Relaxed surfaces of Sc5HfC4 (C2/m)

Miller indices refer to the conventional cell with roughly a = 14.5 Å, b = 3.3 Å, c = 6.7 Å, beta = 102.9°. A slab's termination, or an adsorbate's site, needn't be the most stable one. Unless it was free, the lattice is the bulk crystal's, which may come from another functional.

A (100) slab (8 C, 2 Hf and 10 Sc atoms, net moment 1.6 μB), relaxed in RPBE:
20
Lattice="3.3445 0 0 0 6.7154 0 0 0 26.8347" pbc="T T F"
C 0 0.124 7.574
Sc 1.672 1.616 7.599
Sc 1.672 5.342 7.602
Hf 0 0.106 9.893
C 1.672 1.819 9.857
Sc 0 3.484 9.85
C 1.672 5.148 9.863
Sc 1.672 1.682 12.128
C 0 0.166 12.24
Sc 1.672 5.314 12.246
Sc 0 0.013 14.589
C 1.672 5.162 14.594
Sc 0 3.646 14.707
Hf 1.672 5.221 16.941
C 0 0.18 16.972
Sc 1.672 1.843 16.984
C 0 3.508 16.977
Sc 0 3.712 19.235
Sc 0 6.701 19.233
C 1.672 5.203 19.26

A (100) slab with O added as an adsorbate (16 C, 4 Hf, 1 O and 20 Sc atoms, net moment 2.1 μB), relaxed in RPBE with the first 26 atoms held:
41
Lattice="6.6891 0 0 0 6.7154 0 0 0 26.8347" pbc="T T F"
C 0 0.125 6.326
C 3.345 0.125 6.326
Sc 1.672 1.617 6.351
Sc 5.017 1.617 6.351
Sc 1.672 5.343 6.354
Sc 5.017 5.343 6.354
Hf 0 0.107 8.644
Hf 3.345 0.107 8.644
C 1.672 1.819 8.608
C 5.017 1.819 8.608
Sc 0 3.485 8.603
Sc 3.345 3.485 8.603
C 1.672 5.149 8.613
C 5.017 5.149 8.613
Sc 1.672 1.683 10.879
Sc 5.017 1.683 10.879
C 0 0.167 10.99
C 3.345 0.167 10.99
Sc 1.672 5.315 10.996
Sc 5.017 5.315 10.996
Sc 0 0.013 13.339
Sc 3.345 0.013 13.339
C 1.672 5.161 13.345
C 5.017 5.161 13.345
Sc 0 3.644 13.456
Sc 3.345 3.644 13.456
C 0.001 0.178 15.714
C 3.343 0.179 15.71
Sc 1.672 1.841 15.662
C 0.001 3.504 15.716
C 3.343 3.504 15.719
Hf 1.672 5.219 15.731
Hf 5.017 5.223 15.66
Sc 5.016 1.844 15.862
Sc 3.415 0.027 17.962
Sc 6.62 0.026 17.961
O 5.013 1.839 18.015
Sc 3.413 3.668 17.962
Sc 6.621 3.669 17.963
C 1.671 5.204 18.016
C 5.017 5.203 17.991
